Relaxed structures: P63/mmc Pt2B(0001) on Fd-3m YPt2(110)

11 cells of Pt2B(0001) on 2 of YPt2(110), with [5-4-10] along [001]; the film is strained by +3.9% and −2.6% in the plane and −0.5% along its normal. The learned potential PET-MAD placed the film on the substrate, for up to three pairs of terminations. DFT then relaxed up to 6 Å on each side of the interface, with the rest of the substrate held and the rest of the film rigid, and the same atoms of each slab alone.

The interface (33 B, 106 Pt and 20 Y atoms), relaxed in r2SCAN+rVV10:
159
Lattice="0 7.6326 0 -10.7942 0 0 0 0 40.32" pbc="T T F"
Y -8.094 3.676 6.668
Y -2.697 3.676 6.668
Y -10.79 5.869 6.665
Y -5.393 5.869 6.665
Pt -6.742 0.95 6.997
Pt -1.345 0.95 6.997
Pt -9.443 0.961 6.997
Pt -4.046 0.961 6.997
Pt -5.401 3.143 7.605
Pt -0.004 3.143 7.605
Pt -8.098 6.404 7.609
Pt -2.701 6.404 7.609
Pt -9.439 4.763 9.287
Pt -6.74 4.778 9.285
Pt -4.042 4.763 9.287
Pt -1.343 4.778 9.285
Y -10.786 0.009 9.379
Y -5.389 0.009 9.379
Y -8.089 1.896 9.379
Y -2.692 1.896 9.379
Pt -5.399 2.851 10.559
Pt -0.002 2.851 10.559
Pt -8.096 6.691 10.559
Pt -2.699 6.691 10.559
Pt -9.445 0.954 11.927
Pt -6.746 0.954 11.927
Pt -4.048 0.954 11.927
Pt -1.349 0.954 11.927
Y -8.096 3.816 11.927
Y -2.699 3.816 11.927
Y -5.397 5.724 11.927
Y 0 5.724 11.927
Pt -5.397 2.862 13.276
Pt 0 2.862 13.276
Pt -8.096 6.679 13.276
Pt -2.699 6.679 13.276
Pt -9.449 4.763 14.566
Pt -6.752 4.762 14.605
Pt -4.044 4.784 14.587
Pt -1.348 4.777 14.57
Y -8.083 1.967 14.735
Y -0.002 7.592 14.748
Y -2.706 1.975 14.771
Y -5.386 7.531 14.791
Pt -5.341 2.877 15.931
Pt -0.013 2.876 15.888
Pt -8.158 6.657 15.923
Pt -2.658 6.693 15.911
Pt -6.742 0.939 17.194
Pt -4.037 0.923 17.326
Pt -9.432 1.013 17.279
Pt -1.339 1.001 17.305
Y -8.089 3.726 17.82
Y -10.74 5.918 17.842
Y -2.749 3.639 17.919
Y -5.333 5.929 18.048
Pt -5.513 2.906 18.546
Pt -0.025 3.109 18.473
Pt -2.564 6.532 18.518
Pt -8.023 6.616 18.535
Pt -1.457 4.669 20.53
Pt -2.467 1.915 20.595
Pt -9.361 5.29 20.59
Pt -0.585 7.366 20.619
Pt -8.375 0.469 20.735
Pt -5.423 1.253 20.712
Pt -7.316 3.284 20.695
Pt -4.429 4.025 20.7
Pt -6.491 6.076 20.742
Pt -10.298 2.528 20.862
Pt -3.536 6.76 20.857
B -0.837 1.446 22.045
B -2.757 3.543 21.991
B -9.694 6.994 21.991
B -6.713 0.102 22.106
B -3.776 0.824 22.088
B -8.63 2.162 22.116
B -10.641 4.222 22.087
B -7.725 4.896 22.114
B -1.816 6.32 22.082
B -5.686 2.859 22.156
B -4.782 5.648 22.174
Pt -2.45 1.883 23.418
Pt -4.39 3.959 23.44
Pt -1.505 4.649 23.367
Pt -9.382 5.37 23.392
Pt -0.516 7.443 23.428
Pt -8.394 0.485 23.479
Pt -5.431 1.16 23.484
Pt -10.323 2.563 23.536
Pt -7.374 3.254 23.459
Pt -6.439 6.025 23.469
Pt -3.438 6.78 23.53
Pt -6.727 0.117 25.828
Pt -3.783 0.81 25.828
Pt -0.839 1.504 25.828
Pt -8.689 2.198 25.828
Pt -5.745 2.892 25.828
Pt -2.801 3.586 25.828
Pt -10.652 4.28 25.828
Pt -7.708 4.974 25.828
Pt -4.764 5.668 25.828
Pt -1.82 6.362 25.828
Pt -9.671 7.055 25.828
B -8.38 0.528 27.205
B -5.437 1.222 27.205
B -2.493 1.916 27.205
B -10.343 2.61 27.205
B -7.399 3.304 27.205
B -4.455 3.998 27.205
B -1.512 4.691 27.205
B -9.362 5.385 27.205
B -6.418 6.079 27.205
B -3.474 6.773 27.205
B -0.53 7.467 27.205
Pt -6.727 0.117 28.583
Pt -3.783 0.81 28.583
Pt -0.839 1.504 28.583
Pt -8.689 2.198 28.583
Pt -5.745 2.892 28.583
Pt -2.802 3.586 28.583
Pt -10.652 4.28 28.583
Pt -7.708 4.974 28.583
Pt -4.764 5.668 28.583
Pt -1.82 6.361 28.583
Pt -9.671 7.055 28.583
Pt -8.391 0.501 30.938
Pt -5.447 1.195 30.938
Pt -2.503 1.889 30.938
Pt -10.353 2.583 30.938
Pt -7.41 3.276 30.938
Pt -4.466 3.97 30.938
Pt -1.522 4.664 30.938
Pt -9.372 5.358 30.938
Pt -6.428 6.052 30.938
Pt -3.484 6.746 30.938
Pt -0.54 7.44 30.938
B -6.739 0.076 32.38
B -3.795 0.77 32.38
B -0.851 1.464 32.38
B -8.702 2.158 32.38
B -5.758 2.852 32.38
B -2.814 3.546 32.38
B -10.664 4.239 32.38
B -7.721 4.933 32.38
B -4.777 5.627 32.38
B -1.833 6.321 32.38
B -9.683 7.015 32.38
Pt -8.398 0.476 33.704
Pt -5.454 1.17 33.704
Pt -2.51 1.864 33.704
Pt -10.36 2.558 33.704
Pt -7.416 3.251 33.704
Pt -4.473 3.945 33.704
Pt -1.529 4.639 33.704
Pt -9.379 5.333 33.704
Pt -6.435 6.027 33.704
Pt -3.491 6.721 33.704
Pt -0.547 7.415 33.704

The strained slab of P63/mmc Pt2B(0001) alone (33 B and 66 Pt atoms), relaxed in r2SCAN+rVV10:
99
Lattice="0 7.6326 0 -10.7942 0 0 0 0 26.88" pbc="T T F"
Pt -8.338 0.491 6.913
Pt -5.392 1.185 6.913
Pt -2.45 1.877 6.912
Pt -10.3 2.573 6.913
Pt -7.356 3.265 6.913
Pt -4.412 3.96 6.913
Pt -1.468 4.653 6.913
Pt -9.317 5.348 6.912
Pt -6.375 6.042 6.913
Pt -3.431 6.735 6.912
Pt -0.488 7.429 6.913
B -6.683 0.097 8.262
B -3.739 0.79 8.263
B -0.795 1.484 8.262
B -8.646 2.178 8.263
B -5.701 2.872 8.263
B -2.758 3.566 8.262
B -10.608 4.26 8.262
B -7.664 4.954 8.263
B -4.72 5.647 8.263
B -1.777 6.341 8.262
B -9.627 7.035 8.262
Pt -8.331 0.529 9.708
Pt -5.388 1.224 9.708
Pt -2.443 1.919 9.708
Pt -10.294 2.611 9.708
Pt -7.351 3.306 9.708
Pt -4.406 3.999 9.708
Pt -1.462 4.694 9.708
Pt -9.314 5.387 9.708
Pt -6.368 6.081 9.708
Pt -3.425 6.775 9.708
Pt -0.481 7.469 9.708
Pt -6.672 0.162 12.064
Pt -3.728 0.856 12.064
Pt -0.784 1.55 12.064
Pt -8.634 2.244 12.064
Pt -5.69 2.937 12.064
Pt -2.747 3.631 12.064
Pt -10.597 4.325 12.064
Pt -7.653 5.019 12.064
Pt -4.709 5.713 12.064
Pt -1.765 6.407 12.064
Pt -9.616 7.101 12.064
B -8.326 0.573 13.441
B -5.382 1.267 13.441
B -2.438 1.961 13.441
B -10.288 2.655 13.441
B -7.344 3.349 13.441
B -4.401 4.043 13.441
B -1.457 4.737 13.441
B -9.307 5.431 13.441
B -6.363 6.124 13.441
B -3.419 6.818 13.441
B -0.475 7.512 13.441
Pt -6.672 0.162 14.819
Pt -3.728 0.856 14.819
Pt -0.784 1.55 14.819
Pt -8.634 2.244 14.819
Pt -5.691 2.937 14.819
Pt -2.747 3.631 14.819
Pt -10.597 4.325 14.819
Pt -7.653 5.019 14.819
Pt -4.709 5.713 14.819
Pt -1.766 6.407 14.819
Pt -9.616 7.101 14.819
Pt -8.336 0.546 17.174
Pt -5.392 1.24 17.174
Pt -2.448 1.934 17.174
Pt -10.299 2.628 17.174
Pt -7.355 3.322 17.174
Pt -4.411 4.016 17.174
Pt -1.467 4.71 17.174
Pt -9.317 5.403 17.174
Pt -6.373 6.097 17.174
Pt -3.429 6.791 17.174
Pt -0.486 7.485 17.174
B -6.684 0.121 18.617
B -3.74 0.815 18.617
B -0.796 1.509 18.617
B -8.647 2.203 18.617
B -5.703 2.897 18.617
B -2.759 3.591 18.617
B -10.609 4.285 18.617
B -7.666 4.979 18.617
B -4.722 5.672 18.617
B -1.778 6.366 18.617
B -9.628 7.06 18.617
Pt -8.343 0.521 19.94
Pt -5.399 1.215 19.94
Pt -2.455 1.909 19.94
Pt -10.305 2.603 19.94
Pt -7.362 3.297 19.94
Pt -4.418 3.991 19.94
Pt -1.474 4.684 19.94
Pt -9.324 5.378 19.94
Pt -6.38 6.072 19.94
Pt -3.436 6.766 19.94
Pt -0.492 7.46 19.94

The interface (33 B, 106 Pt and 20 Y atoms), relaxed in r2SCAN+rVV10:
159
Lattice="0 7.6326 0 -10.7942 0 0 0 0 40.32" pbc="T T F"
Pt -5.404 2.519 6.598
Pt -0.007 2.519 6.598
Pt -8.101 7.035 6.604
Pt -2.704 7.035 6.604
Y -8.101 2.052 7.521
Y -2.704 2.052 7.521
Y -5.401 7.498 7.526
Y -0.004 7.498 7.526
Pt -9.449 4.776 7.867
Pt -6.752 4.769 7.866
Pt -4.052 4.776 7.867
Pt -1.355 4.769 7.866
Pt -5.396 2.881 9.178
Pt 0.001 2.881 9.178
Pt -8.095 6.658 9.183
Pt -2.698 6.658 9.183
Pt -9.441 0.957 10.478
Pt -6.742 0.952 10.48
Pt -4.044 0.957 10.478
Pt -1.345 0.952 10.48
Y -8.094 3.793 10.462
Y -2.697 3.793 10.462
Y -5.397 5.747 10.463
Y 0 5.747 10.463
Pt -5.397 2.862 11.813
Pt 0 2.862 11.813
Pt -8.096 6.679 11.813
Pt -2.699 6.679 11.813
Y -5.397 0 13.162
Y 0 0 13.162
Y -8.096 1.908 13.162
Y -2.699 1.908 13.162
Pt -9.445 4.77 13.162
Pt -6.746 4.77 13.162
Pt -4.048 4.77 13.162
Pt -1.349 4.77 13.162
Pt 0 2.829 14.488
Pt -5.395 2.89 14.545
Pt -8.095 6.65 14.549
Pt -2.692 6.715 14.484
Y -2.691 3.82 15.741
Y 0.001 5.726 15.738
Pt -9.438 0.939 15.796
Pt -6.745 0.957 15.778
Pt -4.052 0.966 15.785
Pt -1.348 0.955 15.844
Y -8.095 3.864 15.757
Y -5.395 5.68 15.761
Pt -10.734 2.846 17.201
Pt -2.76 6.692 17.19
Pt -5.416 2.747 17.326
Pt -8.054 6.799 17.343
Y -8.088 2.037 18.346
Pt -1.346 4.778 18.253
Y -2.697 1.963 18.362
Pt -3.986 4.707 18.429
Pt -9.505 4.84 18.411
Pt -6.742 4.762 18.398
Y -5.374 7.484 18.361
Y -10.79 7.597 18.356
Pt -6.168 2.404 20.504
Pt -7.347 7.283 20.482
Pt -0.452 3.683 20.625
Pt -2.319 5.871 20.645
Pt -1.352 0.938 20.719
Pt -5.274 5.302 20.747
Pt -4.137 0.483 20.766
Pt -9.367 1.558 20.772
Pt -3.359 3.211 20.816
Pt -8.208 4.363 20.764
Pt -10.152 6.354 20.809
B -7.514 1.278 21.903
B -6.555 4.044 22.042
B -1.695 2.651 22.112
B -9.507 3.277 22.086
B -0.733 5.345 22.067
B -5.585 6.905 22.055
B -10.511 0.452 22.242
B -4.56 1.995 22.221
B -3.658 4.838 22.2
B -8.515 6.065 22.152
B -2.611 7.497 22.17
Pt -6.29 2.366 23.349
Pt -7.25 7.248 23.328
Pt -0.32 3.724 23.421
Pt -4.325 0.267 23.485
Pt -1.348 1.008 23.472
Pt -9.161 1.636 23.483
Pt -3.323 3.124 23.541
Pt -8.225 4.422 23.494
Pt -5.357 5.144 23.469
Pt -2.304 5.843 23.459
Pt -10.18 6.454 23.544
Pt -10.504 0.621 25.836
Pt -7.561 1.314 25.836
Pt -4.617 2.008 25.836
Pt -1.673 2.702 25.836
Pt -9.523 3.396 25.836
Pt -6.579 4.09 25.836
Pt -3.635 4.784 25.836
Pt -0.692 5.478 25.836
Pt -8.542 6.171 25.836
Pt -5.598 6.865 25.836
Pt -2.654 7.559 25.836
B -4.308 0.338 27.214
B -1.364 1.032 27.214
B -9.214 1.726 27.214
B -6.271 2.42 27.214
B -3.327 3.114 27.214
B -0.383 3.808 27.214
B -8.233 4.501 27.214
B -5.289 5.195 27.214
B -2.345 5.889 27.214
B -10.196 6.583 27.214
B -7.252 7.277 27.214
Pt -10.505 0.62 28.591
Pt -7.561 1.314 28.591
Pt -4.617 2.008 28.591
Pt -1.673 2.702 28.591
Pt -9.523 3.396 28.591
Pt -6.579 4.09 28.591
Pt -3.636 4.784 28.591
Pt -0.692 5.478 28.591
Pt -8.542 6.171 28.591
Pt -5.598 6.865 28.591
Pt -2.654 7.559 28.591
Pt -4.318 0.311 30.947
Pt -1.374 1.005 30.947
Pt -9.225 1.699 30.947
Pt -6.281 2.393 30.947
Pt -3.337 3.087 30.947
Pt -0.393 3.78 30.947
Pt -8.243 4.474 30.947
Pt -5.3 5.168 30.947
Pt -2.356 5.862 30.947
Pt -10.206 6.556 30.947
Pt -7.262 7.25 30.947
B -10.517 0.58 32.389
B -7.573 1.274 32.389
B -4.629 1.968 32.389
B -1.685 2.662 32.389
B -9.536 3.356 32.389
B -6.592 4.049 32.389
B -3.648 4.743 32.389
B -0.704 5.437 32.389
B -8.554 6.131 32.389
B -5.611 6.825 32.389
B -2.667 7.519 32.389
Pt -4.325 0.286 33.712
Pt -1.381 0.98 33.712
Pt -9.232 1.674 33.712
Pt -6.288 2.368 33.712
Pt -3.344 3.062 33.712
Pt -0.4 3.755 33.712
Pt -8.25 4.449 33.712
Pt -5.306 5.143 33.712
Pt -2.362 5.837 33.712
Pt -10.213 6.531 33.712
Pt -7.269 7.225 33.712

The interface (33 B, 106 Pt and 20 Y atoms), relaxed in r2SCAN+rVV10:
159
Lattice="0 7.6326 0 -10.7942 0 0 0 0 40.96" pbc="T T F"
Pt -8.095 7.082 6.648
Pt -2.697 7.082 6.648
Y -10.791 7.428 7.638
Y -5.394 7.428 7.638
Y -8.094 1.998 7.686
Y -2.697 1.998 7.686
Pt -9.456 4.702 8.059
Pt -6.733 4.707 8.06
Pt -4.059 4.702 8.059
Pt -1.336 4.707 8.06
Pt -5.399 2.526 8.758
Pt -0.002 2.526 8.758
Pt -8.098 6.668 9.21
Pt -2.7 6.668 9.21
Pt -9.446 0.966 10.492
Pt -6.743 0.961 10.495
Pt -4.049 0.966 10.492
Pt -1.346 0.961 10.495
Y -8.092 3.785 10.497
Y -2.695 3.785 10.497
Y -10.791 5.72 10.52
Y -5.394 5.72 10.52
Pt -5.396 2.923 11.709
Pt 0.001 2.923 11.709
Pt -8.097 6.707 11.849
Pt -2.7 6.707 11.849
Y -5.397 0 13.133
Y 0 0 13.133
Y -8.096 1.908 13.133
Y -2.699 1.908 13.133
Pt -9.445 4.77 13.133
Pt -6.746 4.77 13.133
Pt -4.048 4.77 13.133
Pt -1.349 4.77 13.133
Pt -8.142 6.811 14.407
Pt -2.696 6.772 14.417
Pt -10.782 2.823 14.537
Pt -5.361 2.838 14.496
Y -8.055 3.759 15.791
Y -2.654 3.75 15.771
Pt -4.026 0.946 15.915
Pt -1.338 0.913 15.914
Pt -6.737 0.977 15.851
Y -5.326 5.71 15.865
Y -10.744 5.754 15.878
Pt -9.429 0.959 16.015
Pt -7.897 6.412 16.931
Pt -2.651 6.359 16.968
Pt -0.091 2.918 17.342
Pt -5.389 2.957 17.276
Pt -9.524 4.946 18.484
Y -5.513 0.147 18.555
Y -0.13 0.05 18.693
Y -8.228 2.293 18.723
Y -2.752 2.416 18.737
Pt -6.803 4.759 18.742
Pt -4.173 4.924 18.739
Pt -1.344 4.913 18.819
Pt -8.171 7.182 19.346
Pt -2.92 7.325 19.327
Pt -0.75 2.2 21.148
Pt -5.548 3.588 21.111
Pt -2.616 4.309 21.235
Pt -10.437 4.978 21.198
Pt -6.609 0.81 21.27
Pt -3.62 1.425 21.337
Pt -4.608 6.322 21.287
Pt -9.525 0.248 21.446
Pt -8.537 2.921 21.432
Pt -7.489 5.596 21.368
Pt -1.528 7.056 21.475
B -6.802 2.495 22.627
B -3.91 3.151 22.596
B -0.974 3.859 22.561
B -4.94 0.36 22.689
B -1.932 1.113 22.719
B -8.834 4.602 22.741
B -5.847 5.205 22.651
B -2.921 5.963 22.743
B -9.778 1.842 22.827
B -10.716 6.625 22.77
B -7.838 7.303 22.762
Pt -6.544 0.832 24.032
Pt -0.67 2.233 24.014
Pt -5.523 3.576 23.984
Pt -2.649 4.257 24.012
Pt -10.514 4.92 24.008
Pt -9.475 0.129 24.123
Pt -3.613 1.486 24.055
Pt -7.499 5.651 24.091
Pt -4.587 6.339 24.051
Pt -1.637 7.056 24.136
Pt -8.441 2.931 24.153
Pt -4.883 0.474 26.434
Pt -1.939 1.168 26.434
Pt -9.789 1.862 26.434
Pt -6.845 2.556 26.434
Pt -3.901 3.25 26.434
Pt -0.958 3.943 26.434
Pt -8.808 4.637 26.434
Pt -5.864 5.331 26.434
Pt -2.92 6.025 26.434
Pt -10.771 6.719 26.434
Pt -7.827 7.413 26.434
B -9.48 0.192 27.811
B -6.537 0.886 27.811
B -3.593 1.579 27.811
B -0.649 2.273 27.811
B -8.499 2.967 27.811
B -5.555 3.661 27.811
B -2.611 4.355 27.811
B -10.462 5.049 27.811
B -7.518 5.743 27.811
B -4.574 6.437 27.811
B -1.63 7.13 27.811
Pt -4.883 0.474 29.189
Pt -1.939 1.168 29.189
Pt -9.789 1.862 29.189
Pt -6.846 2.556 29.189
Pt -3.902 3.249 29.189
Pt -0.958 3.943 29.189
Pt -8.808 4.637 29.189
Pt -5.864 5.331 29.189
Pt -2.92 6.025 29.189
Pt -10.771 6.719 29.189
Pt -7.827 7.413 29.189
Pt -9.491 0.165 31.544
Pt -6.547 0.858 31.544
Pt -3.603 1.552 31.544
Pt -0.659 2.246 31.544
Pt -8.509 2.94 31.544
Pt -5.566 3.634 31.544
Pt -2.622 4.328 31.544
Pt -10.472 5.022 31.544
Pt -7.528 5.715 31.544
Pt -4.584 6.409 31.544
Pt -1.641 7.103 31.544
B -4.895 0.434 32.986
B -1.951 1.127 32.986
B -9.802 1.821 32.986
B -6.858 2.515 32.986
B -3.914 3.209 32.986
B -0.97 3.903 32.986
B -8.82 4.597 32.986
B -5.877 5.291 32.986
B -2.933 5.985 32.986
B -10.783 6.678 32.986
B -7.839 7.372 32.986
Pt -9.498 0.14 34.31
Pt -6.554 0.833 34.31
Pt -3.61 1.527 34.31
Pt -0.666 2.221 34.31
Pt -8.516 2.915 34.31
Pt -5.572 3.609 34.31
Pt -2.629 4.303 34.31
Pt -10.479 4.997 34.31
Pt -7.535 5.691 34.31
Pt -4.591 6.384 34.31
Pt -1.647 7.078 34.31
